Relaxed structures from a DFT study of one HF molecule in hydrogenated amorphous carbon (a-C:H) with 36% H (modelled as C96H54)

They can include metastable forms, forms that only their symmetry keeps from distorting, and reference structures, such as a clean host or a free molecule. Many lattices were held, and may come from another functional. Learned potentials proposed many of the starting structures, and made any amorphous part.

A cell of the film with one added HF (96 C, 1 F and 55 H atoms), relaxed in r2SCAN+rVV10:
152
Lattice="10.3163 0.1272 0.0438 0.1271 10.4999 -0.0639 0.0438 -0.0637 10.2282" pbc="T T T"
C 4.438 6.582 0.02
C 3.757 0.312 0.091
C 6.347 8.5 0.081
C 8.214 10.026 0.123
C 5.012 4.086 0.246
C 9.682 10.367 0.227
H 9.62 0.943 0.429
H 6.384 1.61 0.542
H 3.862 7.385 0.485
C 0.956 8.373 0.737
C 2.258 9.169 0.848
H 8.798 2.91 0.9
C 4.722 0.352 1.029
H 3.803 2.554 0.961
C 4.458 5.401 0.969
C 8.798 6.743 1.036
C 7.777 5.568 1.206
C 5.598 1.587 1.296
C 4.789 2.911 1.27
C 2.959 5.19 1.298
C 10.161 6.296 1.403
C 6.525 6.425 1.426
C 0.953 6.942 1.386
H 0.247 1.713 1.506
C 10.205 9.557 1.451
H 7.224 3.011 1.642
C 6.473 8.991 1.553
C 7.766 9.927 1.584
H 0.261 4.068 1.684
C 5.131 9.655 1.803
C 8.288 3.077 1.854
C 5.325 5.822 2.072
C 2.162 6.363 2.069
C 10.017 5.021 2.19
C 8.42 7.647 2.189
C 8.9 9.051 2.152
C 2.714 9.518 2.2
H 2.313 3.259 2.321
C 8.461 4.572 2.287
H 2.868 7.169 2.254
C 6.907 7.675 2.251
C 3.029 4.083 2.445
H 4.826 6.715 2.433
C 10.224 1.477 2.525
C 4.107 9.125 2.487
C 7.569 0.67 2.624
C 6.234 1.337 2.626
C 4.441 3.522 2.647
C 0.447 10.365 2.599
C 8.686 1.859 2.776
C 1.854 10.094 3.043
H 8.798 7.176 3.098
H 0.486 1.93 3.2
C 5.249 4.812 3.228
H 4.29 8.29 3.158
H 8.965 9.284 3.21
H 6.546 7.597 3.287
C 0.325 5.202 3.513
C 1.736 5.803 3.475
H 10.214 10.205 3.549
H 7.659 0.163 3.588
C 5.575 1.62 3.768
C 4.411 2.505 3.763
C 7.969 4.692 3.777
C 2.811 4.794 3.8
H 4.028 6.528 3.847
H 10.02 6.135 3.962
C 4.169 5.487 4.138
H 8.156 5.72 4.064
H 6.393 3.359 4.22
C 6.449 4.437 4.187
H 1.75 6.637 4.181
C 8.64 2.243 4.303
C 0.102 4.013 4.365
C 2.271 10.279 4.485
H 3.189 0.099 4.554
C 8.947 3.766 4.601
H 9.473 1.671 4.743
C 3.532 2.637 4.776
C 1.096 3.337 4.946
C 2.526 3.756 4.878
H 6.326 0.116 5.045
H 1.552 0.573 5.023
C 6.199 1.197 5.077
H 4.157 8.404 5.197
H 8.786 8.723 5.161
C 7.482 1.951 5.29
C 2.141 9.015 5.284
H 9.078 6.569 5.387
C 4.727 5.515 5.53
H 7.179 9.377 5.527
H 3.569 1.959 5.627
H 0.88 2.471 5.574
C 5.934 4.908 5.615
C 3.162 8.182 5.589
H 1.146 8.77 5.663
H 5.544 1.413 5.926
H 2.734 4.233 5.856
C 8.014 8.808 5.934
C 8.223 6.407 6.033
C 8.694 3.837 6.114
C 7.667 2.732 6.365
C 7.541 7.476 6.409
H 1.022 5.468 6.476
H 9.638 3.621 6.618
C 3.075 7.1 6.556
C 3.983 6.067 6.663
C 8.12 5.129 6.762
C 6.601 4.718 6.991
C 0.899 6.222 7.25
C 8.503 9.411 7.244
H 8.567 10.501 7.229
H 5.663 7.988 7.342
C 6.793 3.264 7.389
C 1.9 7.165 7.465
H 9.494 9.015 7.476
H 8.998 1.957 7.61
C 6.675 7.689 7.648
H 3.99 4.274 7.797
C 4.253 5.335 7.966
H 2.418 10.063 8.007
C 8.888 5.464 8.057
C 10.057 6.418 8.052
F 9.71 1.865 8.232
H 3.738 8.939 8.204
C 7.427 8.934 8.237
C 5.847 5.284 8.255
H 6.702 9.758 8.294
H 9.297 4.52 8.442
C 1.79 8.095 8.52
C 2.764 9.221 8.635
C 6.629 3.03 8.694
C 6.564 6.539 8.715
H 6.949 2.097 9.148
C 7.944 6.049 9.11
C 9.98 7.309 9.122
C 3.58 5.772 9.257
C 6.259 4.257 9.503
H 1.939 4.378 9.534
C 0.767 7.949 9.47
H 10.287 10.105 9.542
H 3.698 1.095 9.63
H 4.315 3.751 9.73
C 7.795 8.627 9.685
C 8.663 7.251 9.833
H 5.712 9.099 9.771
H 7.6 0.247 9.86
H 8.398 4.116 9.919
C 2.654 5.066 9.985
C 2.969 9.665 10.039
C 7.637 4.878 10.06
C 5.963 6.979 10.146

A cell of the film with one added HF (96 C, 1 F and 55 H atoms), relaxed in r2SCAN+rVV10:
152
Lattice="10.3163 0.1272 0.0438 0.1271 10.4999 -0.0639 0.0438 -0.0637 10.2282" pbc="T T T"
C 4.503 6.588 0.022
C 3.804 0.309 0.113
C 6.412 8.502 0.083
C 8.277 10.024 0.126
C 5.073 4.091 0.242
C 9.745 10.367 0.228
H 9.685 0.943 0.438
H 6.437 1.603 0.527
H 3.931 7.392 0.491
C 1.017 8.367 0.743
H 3.865 2.556 0.949
H 8.874 2.914 0.906
C 2.319 9.157 0.858
C 4.779 0.349 1.038
C 4.521 5.405 0.969
C 8.861 6.74 1.041
C 7.838 5.567 1.211
C 5.657 1.587 1.286
C 4.851 2.912 1.262
C 3.022 5.194 1.297
C 10.221 6.29 1.409
C 6.587 6.426 1.429
C 1.012 6.938 1.392
H 0.318 1.714 1.514
C 10.268 9.555 1.454
H 7.292 3.004 1.635
C 6.537 8.99 1.556
C 7.829 9.926 1.586
H 0.322 4.063 1.693
C 5.195 9.654 1.81
C 8.354 3.075 1.856
C 5.387 5.824 2.073
C 2.221 6.361 2.074
C 10.076 5.016 2.197
C 8.483 7.646 2.193
C 8.962 9.051 2.154
C 2.776 9.509 2.209
H 2.375 3.258 2.312
C 8.522 4.568 2.293
H 2.925 7.169 2.262
C 6.97 7.675 2.253
C 3.091 4.083 2.439
H 4.889 6.716 2.435
C 10.289 1.475 2.529
C 4.172 9.12 2.494
C 7.631 0.67 2.618
C 6.298 1.339 2.613
C 4.503 3.521 2.639
C 0.51 10.363 2.602
C 8.749 1.856 2.776
C 1.917 10.091 3.048
H 8.861 7.177 3.103
H 0.547 1.925 3.209
C 5.31 4.811 3.226
H 4.357 8.283 3.161
H 9.026 9.285 3.211
H 6.609 7.598 3.289
C 0.384 5.197 3.52
C 1.796 5.796 3.479
H 7.716 0.164 3.583
H 10.276 10.203 3.551
C 4.468 2.497 3.745
C 5.63 1.611 3.751
C 8.028 4.683 3.783
C 2.871 4.788 3.799
H 4.083 6.525 3.844
H 10.08 6.132 3.966
C 4.228 5.484 4.136
H 8.218 5.71 4.072
H 6.445 3.357 4.222
C 6.506 4.434 4.186
H 1.812 6.628 4.187
C 8.697 2.231 4.304
C 0.16 4.007 4.375
C 2.329 10.282 4.489
H 3.247 0.099 4.563
C 9.006 3.751 4.609
H 9.526 1.655 4.746
C 3.584 2.617 4.754
C 1.158 3.332 4.95
C 2.59 3.744 4.87
H 6.387 0.089 4.996
H 1.611 0.578 5.023
C 6.249 1.169 5.054
H 4.212 8.412 5.196
H 8.899 8.72 5.184
C 7.525 1.935 5.282
C 2.196 9.018 5.288
H 9.157 6.551 5.394
C 4.787 5.519 5.528
H 7.291 9.385 5.526
H 3.617 1.938 5.598
H 0.947 2.461 5.572
C 5.994 4.911 5.612
C 3.218 8.187 5.588
H 1.202 8.772 5.668
H 5.579 1.352 5.897
H 2.811 4.206 5.852
C 8.116 8.809 5.945
C 8.298 6.399 6.037
C 8.74 3.81 6.121
C 7.696 2.727 6.341
C 7.63 7.477 6.415
H 1.088 5.47 6.476
H 9.665 3.546 6.644
C 3.136 7.106 6.555
C 4.046 6.076 6.662
C 8.186 5.118 6.766
C 6.659 4.722 6.99
H 8.654 10.513 7.242
C 0.964 6.222 7.251
H 5.745 7.993 7.33
C 8.589 9.419 7.26
C 6.858 3.267 7.382
C 1.963 7.166 7.467
H 9.575 9.018 7.505
C 6.754 7.693 7.646
F 4.174 1.939 7.755
H 4.034 4.295 7.797
H 5.047 2.326 7.867
C 4.314 5.348 7.967
H 2.512 10.059 8.013
C 8.954 5.459 8.06
C 10.123 6.414 8.056
H 3.812 8.924 8.227
C 7.501 8.938 8.241
C 5.91 5.291 8.253
H 6.773 9.76 8.294
H 9.363 4.516 8.451
C 1.855 8.093 8.525
C 2.835 9.214 8.647
C 6.698 3.034 8.696
C 6.632 6.542 8.714
H 7.036 2.103 9.145
C 8.009 6.049 9.113
C 10.046 7.303 9.127
C 3.644 5.784 9.258
C 6.323 4.263 9.503
H 2.005 4.388 9.529
C 0.833 7.945 9.475
H 10.353 10.095 9.544
H 3.733 1.087 9.657
H 4.374 3.762 9.727
C 7.861 8.627 9.689
C 8.728 7.248 9.837
H 5.778 9.103 9.774
H 7.657 0.242 9.864
H 8.46 4.117 9.926
C 2.718 5.076 9.985
C 7.698 4.879 10.063
C 6.028 6.983 10.146
C 3.029 9.655 10.053

A cell of the film with one added HF (96 C, 1 F and 55 H atoms), relaxed in r2SCAN+rVV10:
152
Lattice="10.3738 -0.4074 0.0227 -0.4017 10.5563 0.1752 0.0237 0.1785 10.1646" pbc="T T T"
C 5.769 2.322 0.229
C 5.97 4.823 0.242
C 5.152 7.215 0.185
H 1.239 9.323 0.294
C 3.744 9.31 0.322
C 4.982 3.685 0.379
C 4.974 1.035 0.643
C 3.402 1.388 0.568
H 9.663 6.015 0.694
C 6.177 6.207 0.83
C 0.762 2.194 0.86
H 10.135 2.221 0.933
H 6.661 2.404 0.855
H 7.211 8.915 0.869
H 2.109 6.364 0.989
C 8.721 6.442 1.031
H 2.846 0.596 1.082
C 3.173 6.248 1.134
H 3.023 9.669 1.053
C 4.558 8.321 1.152
C 3.071 2.639 1.267
H 1.254 7.873 1.299
H 0.707 1.242 1.416
C 1.824 3.061 1.46
C 4.094 3.646 1.558
H 1.094 5.077 1.943
C 6.921 8.932 1.923
C 5.402 0.308 1.992
C 3.313 4.908 1.99
H 7.4 1.143 2.114
C 3.714 7.387 2.088
C 5.436 9.287 2.066
C 8.583 7.01 2.24
H -0.334 9.502 2.2
C 1.855 4.355 2.253
C 1.427 8.302 2.272
H 4.735 3.314 2.383
C 6.16 6.438 2.373
H 7.578 9.664 2.401
H 4.516 0.29 2.647
C 7.216 7.571 2.631
C 6.539 0.961 2.77
H 6.569 5.543 2.866
C 2.604 8.083 2.879
C 0.2 8.859 2.913
H 9.475 4.54 2.975
C 4.703 6.681 3.063
C 9.743 7.186 3.143
H 5.204 9.006 3.095
C 3.978 5.29 3.34
H 8.342 2.901 3.419
H 6.894 0.19 3.47
H 4.837 4.641 3.541
H 1.206 0.135 3.689
C 6.378 2.139 3.681
H 7.235 7.791 3.707
C 1.808 4.129 3.769
H 2.109 3.076 3.925
C -0.099 6.644 3.897
C 7.425 2.909 3.998
C 9.81 4.839 3.975
C 0.535 9.66 4.16
H -0.022 3.259 4.284
C 2.715 8.429 4.31
H 4.505 3.009 4.362
C 2.945 4.904 4.408
C 4.861 7.316 4.407
C 0.455 4.233 4.484
H 0.788 6.883 4.482
H 8.925 4.777 4.603
C 5.284 2.316 4.694
H -0.352 9.758 4.796
H 4.757 1.377 4.894
C 1.696 9.111 4.936
H 5.77 7.076 4.96
C 3.875 7.974 5.051
C 7.363 3.465 5.4
H 9.035 2.15 5.503
H 7.333 4.56 5.479
H 5.558 10.334 5.595
C 3.079 4.684 5.742
H 5.036 5.482 5.792
H 8.773 6.704 5.824
C 6.057 2.846 5.934
C 0.632 4.222 5.981
C 6.695 0.246 6.063
H 3.682 10.399 6.095
C 8.552 2.836 6.209
H 7.736 9.218 6.201
C 1.808 9.498 6.326
H 3.786 2.045 6.548
C 1.9 4.198 6.537
C 4.377 4.955 6.484
C 4.006 8.339 6.515
H 9.657 0.692 6.593
C 7.444 10.203 6.562
C 6.501 1.569 6.748
H 5.075 8.563 6.675
C 9.722 3.718 6.828
C 8.522 6.254 6.78
H -0.247 9.583 6.806
C 3.244 9.645 6.766
C 5.169 3.664 6.95
C 0.766 9.79 7.138
C 8.758 0.509 7.208
H 2.469 1.184 7.306
C 7.926 1.86 7.277
C 9.088 5.019 7.323
C 4.303 2.488 7.396
C 4.05 5.891 7.633
C 3.691 7.304 7.585
H 7.083 7.681 7.597
C 7.639 6.752 7.679
C 5.467 1.582 7.93
C 2.075 3.614 7.906
H 9.794 1.948 7.984
C 2.643 0.631 8.227
C 9.985 2.988 8.169
C 3.358 10.146 8.183
C 5.711 3.891 8.386
C 9.293 -0.094 8.533
C 4.996 0.292 8.508
C 3.351 2.984 8.5
C 1.013 10.323 8.537
C 0.982 3.207 8.603
C 8.618 4.842 8.577
H 8.954 9.374 8.556
C 7.73 2.371 8.716
C 6.225 2.546 8.913
C 4.015 5.472 8.923
C 7.6 5.889 8.919
C 3.379 7.689 8.85
C 0.358 0.634 9.092
C 8.81 3.455 9.081
C 6.434 4.979 9.129
C 4.346 4.037 9.173
H 1.296 5.047 9.154
C 2.998 9.046 9.24
H 8.539 -0.003 9.322
C 2.735 1.743 9.314
H 0.922 8.244 9.26
H 7.995 1.553 9.389
C 1.46 9.18 9.443
C 1.171 2.037 9.537
H 5.648 7.855 9.477
F 0.935 5.839 9.558
C 4.992 0.102 9.831
C 3.847 6.64 9.882
H 7.549 7.75 9.941
H 0.251 0.177 10.082
H 9.019 3.427 10.152
C 7.589 6.707 10.267

A cell of the film with one added HF (96 C, 1 F and 55 H atoms), relaxed in r2SCAN+rVV10:
152
Lattice="10.3738 -0.4074 0.0227 -0.4017 10.5563 0.1752 0.0237 0.1785 10.1646" pbc="T T T"
C 5.768 2.317 0.228
C 5.973 4.82 0.243
C 5.146 7.21 0.183
H 1.237 9.321 0.29
C 3.741 9.306 0.315
C 4.983 3.682 0.378
C 4.966 1.032 0.636
C 3.399 1.384 0.559
H 9.659 6.014 0.69
C 6.174 6.206 0.828
C 0.764 2.179 0.862
H 10.134 2.199 0.942
H 6.659 2.392 0.857
H 7.202 8.925 0.868
H 2.089 6.346 0.971
C 8.716 6.448 1.025
H 3.019 9.666 1.045
H 2.842 0.591 1.07
C 3.16 6.233 1.12
C 4.55 8.315 1.147
C 3.07 2.63 1.265
H 1.258 7.893 1.298
H 0.712 1.227 1.416
C 1.822 3.046 1.464
C 4.091 3.639 1.555
C 6.912 8.939 1.922
C 5.377 0.307 1.985
C 3.306 4.898 1.985
H 1.087 5.062 1.951
H 7.379 1.122 2.132
C 3.704 7.378 2.08
C 5.423 9.285 2.063
C 8.582 7.013 2.234
H -0.334 9.517 2.236
C 1.853 4.341 2.255
C 1.427 8.305 2.278
H 4.73 3.308 2.381
C 6.158 6.437 2.367
H 7.565 9.672 2.402
H 4.482 0.282 2.629
C 7.213 7.574 2.626
C 6.503 0.963 2.772
H 6.569 5.543 2.861
C 2.601 8.069 2.882
C 0.2 8.851 2.927
H 9.47 4.522 2.978
C 4.7 6.672 3.054
C 9.742 7.178 3.138
H 5.19 9.003 3.092
C 3.976 5.283 3.334
H 8.321 2.91 3.41
H 6.827 0.177 3.468
H 4.836 4.634 3.53
C 6.36 2.144 3.684
H 7.237 7.791 3.702
H 1.162 0.104 3.773
C 1.808 4.122 3.773
F 9.211 0.546 3.879
H 2.107 3.068 3.93
C -0.104 6.632 3.89
C 7.41 2.916 3.996
C 9.808 4.828 3.974
C 0.533 9.61 4.196
H -0.017 3.251 4.294
C 2.723 8.404 4.315
H 4.492 3.014 4.379
C 2.946 4.899 4.407
C 4.871 7.305 4.398
H 8.543 0.425 4.544
C 0.455 4.227 4.489
H 0.782 6.872 4.477
H 8.925 4.769 4.605
C 5.274 2.321 4.704
H -0.348 9.658 4.839
H 4.748 1.383 4.909
H 5.784 7.061 4.942
C 1.703 9.072 4.948
C 3.889 7.961 5.049
C 7.356 3.48 5.397
H 9.057 2.202 5.509
H 7.316 4.576 5.469
H 5.568 10.342 5.597
C 3.083 4.682 5.743
H 5.044 5.474 5.785
H 8.794 6.714 5.836
C 6.057 2.854 5.936
C 0.638 4.235 5.987
C 6.711 0.265 6.051
H 3.68 10.392 6.086
C 8.555 2.866 6.216
H 7.752 9.227 6.205
C 1.818 9.476 6.331
H 3.787 2.047 6.549
C 1.905 4.205 6.546
C 4.383 4.953 6.481
C 4.019 8.332 6.512
C 7.47 10.224 6.545
H 9.681 0.721 6.599
C 6.512 1.58 6.745
H 5.088 8.553 6.676
C 9.733 3.74 6.842
C 8.539 6.267 6.792
H -0.238 9.565 6.808
C 3.252 9.637 6.763
C 5.171 3.664 6.952
C 0.775 9.779 7.139
C 8.776 0.531 7.202
H 2.47 1.183 7.3
C 7.935 1.877 7.276
C 9.115 5.041 7.345
C 4.305 2.487 7.396
C 4.063 5.888 7.628
C 3.698 7.299 7.581
H 7.069 7.673 7.591
C 7.639 6.753 7.68
C 5.473 1.579 7.927
C 2.077 3.624 7.915
H 9.802 1.965 7.992
C 2.647 0.63 8.221
C 9.995 3.003 8.18
C 3.362 10.143 8.178
C 5.714 3.889 8.387
C 9.299 -0.087 8.525
C 5.002 0.286 8.502
C 3.352 2.986 8.498
H 8.953 9.382 8.541
C 1.016 10.324 8.532
C 0.991 3.226 8.615
C 8.639 4.861 8.598
C 7.736 2.381 8.717
C 3.376 7.684 8.844
C 6.229 2.544 8.913
C 4.024 5.469 8.916
C 7.599 5.894 8.923
C 0.362 0.638 9.086
C 8.818 3.465 9.089
C 6.438 4.976 9.131
C 4.349 4.034 9.172
C 2.998 9.042 9.233
H 8.542 0.006 9.311
C 2.736 1.745 9.308
H 0.917 8.247 9.252
H 8.007 1.563 9.387
C 1.461 9.181 9.439
C 1.174 2.042 9.533
H 5.641 7.85 9.474
C 4.991 0.098 9.826
C 3.845 6.633 9.874
H 7.538 7.758 9.941
H 0.25 0.18 10.074
H 9.02 3.421 10.162
C 7.583 6.714 10.263

A cell of the film with one added HF (96 C, 1 F and 55 H atoms), relaxed in r2SCAN+rVV10:
152
Lattice="10.3738 -0.4074 0.0227 -0.4017 10.5563 0.1752 0.0237 0.1785 10.1646" pbc="T T T"
C 5.767 2.318 0.231
C 5.972 4.817 0.244
C 5.15 7.209 0.185
H 1.255 9.334 0.311
C 3.747 9.306 0.322
C 4.981 3.681 0.379
C 4.971 1.031 0.644
C 3.399 1.385 0.568
H 9.664 6.02 0.694
C 6.175 6.202 0.83
C 0.762 2.185 0.858
H 10.131 2.203 0.934
H 6.659 2.399 0.858
H 7.205 8.914 0.87
H 2.092 6.356 0.963
C 8.718 6.445 1.03
H 2.843 0.593 1.081
C 3.162 6.24 1.118
H 3.028 9.666 1.053
C 4.555 8.315 1.151
C 3.067 2.635 1.268
H 1.246 7.876 1.303
H 0.715 1.232 1.412
C 1.819 3.055 1.461
C 4.088 3.644 1.555
H 1.083 5.079 1.921
C 6.916 8.928 1.924
C 5.398 0.303 1.994
C 3.303 4.906 1.981
H 7.398 1.135 2.115
C 3.703 7.383 2.081
C 5.431 9.282 2.068
C 1.844 4.36 2.241
C 8.58 7.011 2.238
H -0.334 9.512 2.212
C 1.42 8.299 2.278
H 4.727 3.316 2.382
C 6.155 6.433 2.37
H 7.572 9.659 2.404
H 4.512 0.287 2.649
C 7.21 7.566 2.63
C 6.536 0.955 2.772
H 6.563 5.538 2.866
C 2.597 8.077 2.881
C 0.194 8.859 2.92
H 9.452 4.553 2.983
C 4.695 6.675 3.056
C 9.734 7.192 3.144
H 5.199 9 3.098
C 3.968 5.291 3.332
H 8.346 2.889 3.424
H 6.89 0.184 3.472
H 4.822 4.636 3.537
H 1.236 0.111 3.698
C 6.379 2.134 3.683
H 7.231 7.785 3.705
C 1.794 4.154 3.759
H 2.098 3.105 3.899
C -0.119 6.654 3.909
C 7.426 2.902 4.001
C 9.791 4.852 3.981
C 0.539 9.649 4.169
H -0.03 3.278 4.277
C 2.711 8.413 4.315
H 4.506 3.006 4.362
C 2.938 4.914 4.404
C 4.86 7.31 4.401
C 0.442 4.253 4.48
H 0.761 6.896 4.503
H 8.909 4.782 4.613
C 5.283 2.312 4.694
H -0.346 9.778 4.803
H 4.752 1.376 4.894
H 5.774 7.071 4.947
C 1.688 9.083 4.949
C 3.875 7.964 5.05
F 1.448 1.614 5.441
C 7.363 3.462 5.401
H 9.047 2.16 5.511
H 7.328 4.558 5.477
H 5.552 10.331 5.602
C 3.082 4.692 5.739
H 1.404 2.514 5.786
H 5.045 5.474 5.786
H 8.788 6.708 5.839
C 6.058 2.841 5.934
C 0.626 4.246 5.983
C 6.693 0.243 6.065
H 3.653 10.391 6.091
C 8.554 2.84 6.215
H 7.736 9.216 6.201
C 1.802 9.454 6.344
C 1.9 4.221 6.549
C 4.383 4.951 6.48
C 4.012 8.332 6.513
H 9.657 0.684 6.591
H 3.783 2.035 6.551
C 7.443 10.201 6.563
C 6.502 1.565 6.75
H 5.08 8.556 6.672
C 9.723 3.726 6.838
C 8.533 6.257 6.793
H -0.249 9.555 6.823
C 3.239 9.63 6.769
C 5.17 3.658 6.948
C 8.76 0.506 7.206
C 0.767 9.743 7.159
H 2.469 1.161 7.307
C 7.927 1.858 7.278
C 9.106 5.028 7.342
C 4.301 2.483 7.396
C 4.062 5.887 7.629
C 3.698 7.298 7.583
H 7.08 7.672 7.601
C 7.641 6.747 7.686
C 5.467 1.577 7.931
C 2.076 3.626 7.92
H 9.797 1.949 7.982
C 2.644 0.62 8.229
C 9.991 2.988 8.174
C 3.357 10.136 8.185
C 5.713 3.885 8.386
C 9.292 -0.098 8.532
C 4.995 0.287 8.508
C 3.351 2.984 8.499
C 1.013 10.308 8.546
C 0.986 3.213 8.605
C 8.637 4.847 8.598
H 8.949 9.37 8.555
C 7.731 2.368 8.717
C 3.379 7.682 8.847
C 6.225 2.54 8.914
C 4.025 5.467 8.917
C 7.602 5.885 8.926
C 0.357 0.627 9.091
C 8.815 3.45 9.087
C 6.438 4.971 9.132
C 4.348 4.032 9.171
C 3.001 9.038 9.243
H 8.539 -0.004 9.322
C 2.734 1.739 9.312
H 0.919 8.243 9.294
H 7.998 1.551 9.39
C 1.172 2.035 9.532
H 5.646 7.851 9.478
C 1.466 9.179 9.463
C 4.995 0.097 9.831
C 3.849 6.633 9.875
H 7.542 7.749 9.941
H 0.247 0.177 10.084
H 9.021 3.407 10.158
C 7.585 6.706 10.267

A cell of the film with one added HF (96 C, 1 F and 55 H atoms), relaxed in r2SCAN+rVV10:
152
Lattice="10.3738 -0.4074 0.0227 -0.4017 10.5563 0.1752 0.0237 0.1785 10.1646" pbc="T T T"
C 5.772 2.324 0.212
C 5.969 4.825 0.223
C 5.149 7.217 0.169
C 3.757 9.313 0.308
H 1.306 9.468 0.317
C 4.983 3.686 0.362
C 3.406 1.389 0.548
C 4.979 1.036 0.625
H 9.667 6.03 0.653
C 0.764 2.196 0.844
H 6.665 2.407 0.838
C 6.176 6.208 0.811
H 10.139 2.227 0.92
H 7.214 8.918 0.854
H 2.096 6.351 0.952
C 8.722 6.448 1.002
H 3.046 9.677 1.046
H 2.85 0.596 1.059
C 3.165 6.241 1.112
C 4.56 8.319 1.136
C 3.075 2.635 1.254
H 1.256 7.904 1.275
H 0.706 1.241 1.396
C 1.827 3.054 1.449
C 4.096 3.645 1.542
H 1.091 5.069 1.925
C 6.923 8.93 1.908
C 5.405 0.308 1.974
C 3.31 4.906 1.972
H 7.403 1.142 2.097
C 3.706 7.388 2.069
C 5.438 9.285 2.051
C 1.855 4.35 2.236
C 8.586 7.008 2.214
H -0.339 9.512 2.194
C 1.425 8.315 2.256
H 4.739 3.318 2.366
C 6.158 6.438 2.353
H 7.578 9.662 2.389
H 4.518 0.292 2.628
C 7.218 7.566 2.612
C 6.541 0.96 2.753
H 6.564 5.541 2.846
C 2.599 8.086 2.864
C 0.196 8.863 2.901
H 9.473 4.536 2.955
C 4.698 6.681 3.043
C 9.745 7.185 3.119
H 5.205 9.005 3.081
C 3.975 5.29 3.323
H 8.347 2.895 3.404
H 6.896 0.19 3.454
H 4.836 4.643 3.522
H 1.186 0.13 3.707
C 6.381 2.139 3.664
H 7.243 7.783 3.688
C 1.807 4.13 3.754
H 2.106 3.077 3.912
C -0.101 6.642 3.875
C 7.429 2.907 3.982
C 9.809 4.838 3.954
C 0.523 9.648 4.16
H 4.507 3.011 4.344
H -0.022 3.261 4.271
C 2.707 8.422 4.299
C 2.943 4.905 4.391
C 4.858 7.317 4.388
C 0.454 4.236 4.469
H 0.781 6.882 4.467
H 8.924 4.777 4.583
C 5.286 2.318 4.675
H 10.008 9.322 4.82
H 4.758 1.38 4.877
H 5.769 7.077 4.938
C 1.686 9.097 4.931
C 3.87 7.969 5.036
C 7.366 3.466 5.381
H 9.042 2.157 5.488
H 7.335 4.561 5.457
H 5.556 10.335 5.58
C 3.078 4.686 5.726
H 5.039 5.48 5.77
H 8.766 6.702 5.803
C 6.06 2.848 5.915
C 6.695 0.249 6.046
C 0.633 4.236 5.967
H 3.673 10.392 6.078
C 8.556 2.84 6.194
H 7.738 9.222 6.18
C 1.802 9.484 6.323
H 3.787 2.05 6.53
C 1.899 4.202 6.527
C 4.379 4.956 6.464
C 3.996 8.334 6.502
C 7.445 10.207 6.542
H 9.659 0.697 6.574
C 6.503 1.571 6.731
H 5.066 8.547 6.675
C 9.724 3.727 6.815
C 8.514 6.254 6.76
H -0.249 9.559 6.818
C 3.238 9.642 6.755
C 5.171 3.666 6.931
C 0.765 9.77 7.145
C 8.759 0.514 7.187
H 2.47 1.192 7.283
C 7.929 1.863 7.259
C 9.076 5.02 7.304
C 4.304 2.491 7.378
C 4.062 5.891 7.615
C 3.684 7.3 7.572
H 7.083 7.688 7.577
C 7.632 6.756 7.658
C 5.468 1.585 7.911
C 2.073 3.616 7.892
H 9.797 1.961 7.971
C 2.642 0.642 8.205
C 9.991 3.001 8.158
C 3.355 10.151 8.169
C 5.712 3.893 8.368
C 9.291 -0.087 8.511
C 4.997 0.295 8.489
C 3.349 2.991 8.479
H 1.756 6.689 8.49
H 8.955 9.38 8.537
C 1.012 10.339 8.53
C 0.988 3.222 8.59
C 8.611 4.846 8.559
C 7.733 2.375 8.699
C 3.353 7.689 8.842
C 6.227 2.548 8.895
C 4.032 5.475 8.906
C 7.593 5.895 8.899
F 0.982 6.268 8.865
C 0.351 0.65 9.075
C 8.811 3.461 9.065
C 6.432 4.982 9.11
C 4.346 4.036 9.156
C 2.992 9.056 9.236
H 8.535 0.003 9.298
C 2.736 1.753 9.294
H 7.998 1.557 9.372
H 0.87 8.335 9.399
C 1.171 2.05 9.519
H 5.642 7.858 9.459
C 1.466 9.246 9.483
C 5.002 0.103 9.812
C 3.849 6.638 9.868
H 7.543 7.756 9.919
H 0.234 0.193 10.064
H 9.015 3.432 10.138
C 7.586 6.712 10.243
